Relaxed structures: Fd-3m LaRh2(111) on R-3m Sr3P2O8(0001)

1 cell of LaRh2(111) on 1 of Sr3P2O8(0001), with [01-1] along [1-210]; the film is strained by −0.6% and −0.6% in the plane and +0.6% along its normal. The learned potential PET-MAD placed the film on the substrate, for up to three pairs of terminations. DFT then relaxed up to 6 Å on each side of the interface, with the rest of the substrate held and the rest of the film rigid, and the same atoms of each slab alone.

The interface (6 La, 24 O, 6 P, 12 Rh and 9 Sr atoms), relaxed in r2SCAN+rVV10:
57
Lattice="5.3633 0 0 -2.6816 4.6447 0 0 0 46.08" pbc="T T F"
Sr -2.68 4.644 7.028
O 2.671 0.104 7.39
O 1.434 2.281 7.399
O 3.938 2.265 7.402
P 2.681 1.547 7.934
Sr 0.002 3.102 9.341
O 2.68 4.639 9.335
O 2.679 1.536 9.476
P 2.681 4.644 10.869
O 0.002 1.458 11.375
O -1.422 3.913 11.379
O 1.417 3.918 11.379
Sr 2.682 1.548 11.902
Sr 0 3.096 13.455
O 1.258 0.726 13.994
O 4.105 0.726 13.994
O 2.682 3.192 13.994
P 0 0 14.52
O 0 3.096 15.888
O 0 0 16.049
Sr 2.682 1.548 15.969
P 0 3.096 17.417
O -1.258 2.37 17.943
O 1.258 2.37 17.943
O 0 4.549 17.943
Sr 0 0 18.483
Sr 2.682 1.548 20.035
O -0.001 1.64 20.575
O -1.261 3.824 20.576
O 1.26 3.824 20.579
P -0.001 3.095 21.101
Sr 0.002 0.003 22.549
O 2.677 1.544 22.488
O -0.004 3.092 22.632
P 2.68 1.547 24.02
O 1.42 0.819 24.545
O 3.942 0.82 24.543
O 2.681 3.004 24.541
Sr -0.001 3.096 25.064
La -2.681 4.643 26.691
Rh 2.679 0.031 28.144
Rh 1.351 2.327 28.134
Rh 4.005 2.321 28.145
La -0.009 0.02 29.889
Rh -0.004 3.111 30.295
La 2.681 1.565 30.941
Rh -0.005 1.573 32.532
Rh -1.353 3.894 32.528
Rh 1.327 3.892 32.524
La 2.676 1.566 34.202
Rh -0.008 0.02 34.739
La -0.006 3.113 35.363
Rh 1.322 0.783 36.953
Rh 4.028 0.787 36.96
Rh 2.678 3.13 36.952
La -0.005 3.113 38.777
Rh 2.669 1.575 38.998

The strained slab of Fd-3m LaRh2(111) alone (6 La and 12 Rh atoms), relaxed in r2SCAN+rVV10:
18
Lattice="5.3633 0 0 -2.6816 4.6447 0 0 0 25.6" pbc="T T F"
La -0.149 0.414 6.649
Rh 1.296 2.376 8.065
Rh 3.931 2.44 8.108
Rh 2.667 0.089 8.162
La -0.011 0.028 9.834
Rh -0.003 3.113 10.272
La 2.684 1.569 10.885
Rh 0.001 1.574 12.503
Rh -1.347 3.895 12.499
Rh 1.333 3.894 12.494
La 2.682 1.568 14.172
Rh -0.002 0.021 14.71
La 0 3.115 15.334
Rh 1.328 0.784 16.923
Rh 4.034 0.788 16.93
Rh 2.684 3.131 16.922
La 0.001 3.115 18.747
Rh 2.675 1.577 18.968

The interface (6 La, 24 O, 6 P, 12 Rh and 9 Sr atoms), relaxed in r2SCAN+rVV10:
57
Lattice="5.3633 0 0 -2.6816 4.6447 0 0 0 46.08" pbc="T T F"
Sr -2.68 4.644 6.987
O 2.671 0.104 7.349
O 1.434 2.281 7.358
O 3.938 2.265 7.361
P 2.681 1.547 7.893
Sr 0.002 3.102 9.299
O 2.68 4.639 9.294
O 2.679 1.536 9.434
P 2.681 4.644 10.827
O 0.002 1.458 11.334
O -1.422 3.913 11.338
O 1.417 3.918 11.338
Sr 2.682 1.548 11.861
Sr 0 3.096 13.413
O 1.258 0.726 13.953
O 4.105 0.726 13.953
O 2.682 3.192 13.953
P 0 0 14.479
O 0 3.096 15.847
Sr 2.682 1.548 15.927
O 0 0 16.008
P 0 3.096 17.376
O -1.258 2.37 17.902
O 1.258 2.37 17.902
O 0 4.549 17.902
Sr 0 0 18.441
Sr 2.682 1.548 19.994
O 0.001 1.633 20.546
O -1.258 3.815 20.535
O 1.262 3.815 20.55
P -0.001 3.089 21.071
O 2.659 1.524 22.42
Sr -2.661 4.629 22.519
O -0.016 3.09 22.604
P 2.683 1.51 23.947
O 1.425 0.784 24.498
O 3.949 0.784 24.469
O 2.686 2.964 24.488
Sr 0.025 3.175 25.044
Rh 2.753 2.083 26.71
La 0.059 0.294 27.049
Rh 2.722 0.463 28.725
Rh -1.275 2.785 28.821
Rh 1.395 2.803 28.798
La 0.051 0.482 30.448
Rh 0.064 3.571 30.992
La 2.744 2.031 31.563
Rh 0.066 2.057 33.219
Rh -1.282 4.378 33.216
Rh 1.399 4.377 33.211
La 2.743 2.052 34.854
Rh 0.063 0.505 35.483
La 0.062 3.602 35.877
Rh 1.428 1.292 37.616
Rh 4.072 1.301 37.62
Rh 2.743 3.585 37.626
La 0.057 3.611 39.081

The strained slab of Fd-3m LaRh2(111) alone (6 La and 12 Rh atoms), relaxed in r2SCAN+rVV10:
18
Lattice="5.3633 0 0 -2.6816 4.6447 0 0 0 25.6" pbc="T T F"
Rh 2.764 1.977 6.598
La 0.073 0.43 6.897
Rh 2.754 0.424 8.675
Rh -1.259 2.763 8.675
Rh 1.406 2.76 8.68
La 0.074 0.436 10.324
Rh 0.081 3.526 10.877
La 2.761 1.983 11.431
Rh 0.081 1.987 13.106
Rh -1.267 4.308 13.102
Rh 1.414 4.306 13.097
La 2.758 1.982 14.74
Rh 0.078 0.435 15.369
La 0.077 3.532 15.763
Rh 1.443 1.222 17.502
Rh 4.087 1.231 17.506
Rh 2.758 3.515 17.512
La 0.072 3.541 18.967
